Relaxed structures from a DFT study of these cases:
- a 2-atom Ni cluster on bare cubic TaN(100), distorted
- a single Ni adatom on bare cubic TaN(100), distorted
- a 3-atom Ni cluster on bare cubic TaN(100), distorted
- a 4-atom Ni cluster on bare cubic TaN(100), distorted
- a 5-atom Ni cluster on bare cubic TaN(100), distorted
- a 6-atom Ni cluster on bare cubic TaN(100), distorted

They can include metastable forms and reference structures, such as a clean host or a free molecule. Learned potentials proposed many of the starting structures, and made any amorphous part.

A slab (N48Ni6Ta48, net moment 1.2 μB), relaxed in r2SCAN+rVV10 with the first 32 atoms held:
102
Lattice="12.4087 0 0 0 12.4087 0 0 0 23.4" pbc="T T F"
N 0 0 2
N 3.102 0 2
N 6.204 0 2
N 9.307 0 2
Ta 1.551 1.551 2
Ta 4.653 1.551 2
Ta 7.755 1.551 2
Ta 10.858 1.551 2
N 0 3.102 2
N 3.102 3.102 2
N 6.204 3.102 2
N 9.307 3.102 2
Ta 1.551 4.653 2
Ta 4.653 4.653 2
Ta 7.755 4.653 2
Ta 10.858 4.653 2
N 0 6.204 2
N 3.102 6.204 2
N 6.204 6.204 2
N 9.307 6.204 2
Ta 1.551 7.755 2
Ta 4.653 7.755 2
Ta 7.755 7.755 2
Ta 10.858 7.755 2
N 0 9.306 2
N 3.102 9.306 2
N 6.204 9.306 2
N 9.307 9.306 2
Ta 1.551 10.858 2
Ta 4.653 10.858 2
Ta 7.755 10.858 2
Ta 10.858 10.858 2
Ta 9.116 -0.001 4.137
N 4.627 1.332 4.106
N 10.814 1.394 4.144
N 1.573 1.737 4.118
N 7.798 1.739 4.122
Ta 3.311 3.083 4.133
Ta 6.043 3.065 4.148
Ta 9.472 3.138 4.136
N 1.602 4.482 4.138
N 7.738 4.475 4.144
N 4.675 4.789 4.076
N 10.891 4.853 4.104
Ta 2.965 6.229 4.114
Ta 6.373 6.197 4.098
N 1.552 7.948 4.133
N 7.758 7.927 4.138
Ta 3.283 9.323 4.123
Ta 6.045 9.347 4.113
Ta 9.48 9.286 4.149
N 1.543 10.685 4.129
N 10.818 11.049 4.102
Ta 0.117 0.016 4.223
Ta 12.291 3.116 4.207
N 4.682 7.616 4.151
N 10.887 7.557 4.152
Ta 12.269 9.307 4.193
N 7.795 10.67 4.158
N 4.623 11.031 4.217
Ta 2.94 12.388 4.169
Ta 0.192 6.212 4.261
Ta 9.161 6.201 4.264
Ta 6.305 12.375 4.258
Ta 1.457 1.478 6.21
Ta 4.712 1.495 6.21
Ta 7.664 1.458 6.21
Ta 10.953 1.569 6.225
Ta 10.908 4.628 6.205
N 3.263 5.956 6.19
N 6.098 6.022 6.201
Ta 10.893 7.706 6.229
N 6.3 9.293 6.247
N 3.002 9.386 6.237
Ta 10.932 10.842 6.198
Ta 1.43 10.946 6.231
Ta 1.478 4.723 6.294
Ta 7.871 4.774 6.308
Ta 7.9 7.715 6.328
Ta 1.447 7.757 6.327
Ta 7.655 10.965 6.267
N 9.309 0.008 6.423
N 3.133 3.07 6.353
N 6.226 3.103 6.404
N 9.308 3.081 6.439
Ta 4.645 7.648 6.385
N 9.333 9.314 6.434
Ta 4.738 10.914 6.398
N 3.076 12.399 6.476
N 0.049 3.117 6.619
N 9.443 6.182 6.608
N 12.353 6.184 6.632
N 0.008 9.287 6.586
N 12.333 0.019 6.727
N 6.18 0.025 6.792
Ta 4.674 4.483 6.863
Ni 6.453 6.413 8.019
Ni 2.92 6.47 7.973
Ni 5.988 8.96 8.044
Ni 3.5 9.051 8.013
Ni 4.672 5.029 9.063
Ni 4.679 7.38 9.135

A slab (N48Ni6Ta48), relaxed in RPBE with the first 32 atoms held:
102
Lattice="12.4087 0 0 0 12.4087 0 0 0 23.4" pbc="T T F"
N 0 0 2
N 3.102 0 2
N 6.204 0 2
N 9.307 0 2
Ta 1.551 1.551 2
Ta 4.653 1.551 2
Ta 7.755 1.551 2
Ta 10.858 1.551 2
N 0 3.102 2
N 3.102 3.102 2
N 6.204 3.102 2
N 9.307 3.102 2
Ta 1.551 4.653 2
Ta 4.653 4.653 2
Ta 7.755 4.653 2
Ta 10.858 4.653 2
N 0 6.204 2
N 3.102 6.204 2
N 6.204 6.204 2
N 9.307 6.204 2
Ta 1.551 7.755 2
Ta 4.653 7.755 2
Ta 7.755 7.755 2
Ta 10.858 7.755 2
N 0 9.306 2
N 3.102 9.306 2
N 6.204 9.306 2
N 9.307 9.306 2
Ta 1.551 10.858 2
Ta 4.653 10.858 2
Ta 7.755 10.858 2
Ta 10.858 10.858 2
N 4.667 1.378 4.147
N 4.655 4.782 4.146
Ta 2.99 6.214 4.141
Ta 6.327 6.202 4.135
Ta 3.246 9.332 4.147
Ta 6.075 9.324 4.14
N 10.839 1.42 4.156
N 1.563 1.698 4.176
N 7.769 1.714 4.161
Ta 3.267 3.087 4.175
Ta 6.067 3.102 4.182
Ta 9.453 3.118 4.191
Ta 12.296 3.115 4.21
N 1.591 4.495 4.182
N 7.745 4.498 4.183
N 10.865 4.828 4.159
N 4.66 7.64 4.242
N 10.868 7.567 4.173
N 1.567 7.911 4.204
N 7.755 7.902 4.2
Ta 9.458 9.287 4.198
Ta 12.288 9.295 4.215
N 1.549 10.713 4.181
N 7.789 10.692 4.179
N 4.659 10.999 4.25
N 10.83 10.998 4.151
Ta 0.087 0.005 4.259
Ta 9.177 0.004 4.262
Ta 0.15 6.2 4.316
Ta 9.166 6.198 4.332
Ta 3.004 12.395 4.259
Ta 6.31 12.383 4.302
Ta 1.461 1.441 6.326
Ta 4.708 1.497 6.302
Ta 7.729 1.472 6.305
Ta 10.955 1.464 6.326
Ta 10.881 4.673 6.306
N 3.195 6.058 6.29
N 6.12 6.058 6.296
Ta 10.881 7.696 6.308
N 6.261 9.305 6.338
N 3.053 9.352 6.32
Ta 7.715 10.944 6.35
Ta 10.959 10.941 6.319
Ta 1.449 10.955 6.347
N 3.137 3.094 6.431
Ta 1.484 4.728 6.378
Ta 7.835 4.751 6.393
Ta 1.463 7.715 6.421
Ta 7.859 7.703 6.422
N 6.205 3.116 6.484
N 9.312 3.076 6.526
N 9.333 9.318 6.506
Ta 4.728 10.95 6.466
N 0.021 3.098 6.635
Ta 4.662 7.69 6.576
N -0.001 9.292 6.626
N 3.089 0.002 6.654
N 9.324 0.004 6.659
N 9.399 6.188 6.762
N 12.355 6.184 6.788
N 6.224 0.034 6.88
N 12.395 0.014 7.039
Ta 4.658 4.54 6.988
Ni 2.957 6.417 8.181
Ni 6.395 6.408 8.191
Ni 5.994 9.029 8.225
Ni 3.413 9.069 8.198
Ni 4.668 4.955 9.278
Ni 4.671 7.428 9.408

A slab (N48Ni6Ta48, net moment 1.6 μB), relaxed in r2SCAN+rVV10 with the first 32 atoms held:
102
Lattice="12.4087 0 0 0 12.4087 0 0 0 23.4" pbc="T T F"
N 0 0 2
N 3.102 0 2
N 6.204 0 2
N 9.307 0 2
Ta 1.551 1.551 2
Ta 4.653 1.551 2
Ta 7.755 1.551 2
Ta 10.858 1.551 2
N 0 3.102 2
N 3.102 3.102 2
N 6.204 3.102 2
N 9.307 3.102 2
Ta 1.551 4.653 2
Ta 4.653 4.653 2
Ta 7.755 4.653 2
Ta 10.858 4.653 2
N 0 6.204 2
N 3.102 6.204 2
N 6.204 6.204 2
N 9.307 6.204 2
Ta 1.551 7.755 2
Ta 4.653 7.755 2
Ta 7.755 7.755 2
Ta 10.858 7.755 2
N 0 9.306 2
N 3.102 9.306 2
N 6.204 9.306 2
N 9.307 9.306 2
Ta 1.551 10.858 2
Ta 4.653 10.858 2
Ta 7.755 10.858 2
Ta 10.858 10.858 2
N 4.609 1.367 4.108
N 10.844 1.376 4.143
N 1.568 1.722 4.14
Ta 3.262 3.11 4.132
Ta 9.443 3.115 4.122
N 1.549 4.469 4.101
N 4.659 4.848 4.107
Ta 2.924 6.199 4.146
Ta 9.161 6.181 4.105
N 4.649 7.564 4.147
N 1.589 7.939 4.12
N 7.759 7.912 4.084
Ta 6.051 9.312 4.127
Ta 9.507 9.298 4.072
N 1.581 10.651 4.094
N 7.76 10.692 4.131
N 4.633 11.053 4.125
Ta 2.898 12.4 4.147
Ta 9.144 12.404 4.138
N 7.761 1.733 4.161
Ta 6.075 3.113 4.237
N 7.739 4.491 4.151
N 10.875 4.813 4.155
Ta 0.137 6.22 4.213
N 10.848 7.575 4.188
Ta 3.313 9.295 4.154
Ta 12.29 9.293 4.247
N 10.833 11.018 4.21
Ta 0.123 12.38 4.206
Ta 6.327 0.009 4.253
Ta 12.29 3.091 4.262
Ta 6.346 6.215 4.313
Ta 1.467 1.58 6.234
Ta 4.706 1.55 6.204
Ta 10.961 1.659 6.241
Ta 4.605 4.521 6.2
Ta 1.479 4.615 6.207
N 9.411 6.12 6.25
Ta 1.488 7.763 6.211
N 9.274 9.299 6.156
Ta 1.481 10.849 6.195
Ta 4.657 10.909 6.224
N 9.328 0.118 6.333
Ta 7.638 1.495 6.261
Ta 10.98 4.55 6.255
Ta 7.668 4.729 6.346
Ta 7.741 7.74 6.29
Ta 4.737 7.753 6.33
Ta 7.606 10.953 6.337
N 3.047 0.007 6.428
N 9.313 3.113 6.383
N 3.068 6.203 6.402
Ta 10.988 7.839 6.364
N 3.129 9.306 6.404
N 6.165 9.371 6.361
Ta 10.985 10.719 6.368
N 3.075 3.046 6.487
N 6.208 3.106 6.622
N 5.973 6.032 6.614
N 0.002 6.192 6.568
N 12.371 12.398 6.556
N 6.099 0.034 6.675
N 0.119 9.3 6.742
N 0.068 3.094 6.798
Ni 9.116 6.668 8.032
Ni 9.227 9.247 8.028
Ni 9.232 11.675 8.008
Ni 6.682 9.13 8.138
Ni 6.682 6.702 8.195
Ni 8.087 8.005 9.611

A slab (N48Ni6Ta48, net moment 0.4 μB), relaxed in RPBE with the first 32 atoms held:
102
Lattice="12.4087 0 0 0 12.4087 0 0 0 23.4" pbc="T T F"
N 0 0 2
N 3.102 0 2
N 6.204 0 2
N 9.307 0 2
Ta 1.551 1.551 2
Ta 4.653 1.551 2
Ta 7.755 1.551 2
Ta 10.858 1.551 2
N 0 3.102 2
N 3.102 3.102 2
N 6.204 3.102 2
N 9.307 3.102 2
Ta 1.551 4.653 2
Ta 4.653 4.653 2
Ta 7.755 4.653 2
Ta 10.858 4.653 2
N 0 6.204 2
N 3.102 6.204 2
N 6.204 6.204 2
N 9.307 6.204 2
Ta 1.551 7.755 2
Ta 4.653 7.755 2
Ta 7.755 7.755 2
Ta 10.858 7.755 2
N 0 9.306 2
N 3.102 9.306 2
N 6.204 9.306 2
N 9.307 9.306 2
Ta 1.551 10.858 2
Ta 4.653 10.858 2
Ta 7.755 10.858 2
Ta 10.858 10.858 2
N 1.564 4.528 4.148
Ta 9.162 6.167 4.148
Ta 6.051 9.324 4.126
Ta 9.476 9.3 4.12
Ta 6.336 0.009 4.227
Ta 9.14 0.012 4.179
N 4.635 1.395 4.161
N 10.835 1.4 4.173
N 1.562 1.684 4.157
N 7.743 1.724 4.151
Ta 3.218 3.11 4.241
Ta 9.405 3.113 4.24
N 7.745 4.493 4.208
N 4.624 4.821 4.176
N 10.863 4.801 4.186
Ta 0.116 6.228 4.232
Ta 2.959 6.231 4.211
Ta 6.337 6.18 4.156
N 4.667 7.607 4.213
N 10.833 7.589 4.227
N 1.548 7.933 4.16
N 7.746 7.896 4.179
N 1.542 10.691 4.156
N 7.758 10.7 4.184
N 4.653 11.03 4.191
N 10.821 11.018 4.221
Ta 0.102 12.393 4.216
Ta 2.948 12.399 4.19
Ta 6.093 3.121 4.3
Ta 12.319 3.097 4.257
Ta 3.228 9.31 4.322
Ta 12.28 9.301 4.296
Ta 1.46 1.631 6.323
Ta 4.694 1.609 6.315
Ta 7.683 1.612 6.319
Ta 10.954 1.662 6.334
Ta 4.673 4.545 6.344
Ta 10.973 4.548 6.347
Ta 1.47 4.57 6.316
N 9.363 6.119 6.33
Ta 1.518 7.802 6.319
N 9.293 9.315 6.286
Ta 1.525 10.802 6.314
N 9.318 0.106 6.411
Ta 7.674 4.556 6.42
N 6.115 6.163 6.388
Ta 4.554 7.821 6.426
Ta 7.755 7.763 6.412
Ta 10.945 7.808 6.434
N 6.163 9.34 6.358
Ta 4.539 10.78 6.369
Ta 10.947 10.751 6.439
N 3.067 0.019 6.52
N 3.075 6.184 6.52
Ta 7.651 10.925 6.452
N 6.129 0.007 6.555
N 9.321 3.106 6.62
N 0.008 6.199 6.629
N 12.401 12.4 6.599
N 3.083 3.077 6.655
N 3.036 9.302 6.82
N 6.166 3.081 6.899
N 0.044 9.303 6.869
N 0.037 3.093 7.023
Ni 6.497 6.58 8.226
Ni 9.05 6.603 8.167
Ni 6.482 9.133 8.224
Ni 9.115 9.222 8.207
Ni 9.227 11.725 8.177
Ni 7.815 7.903 9.729
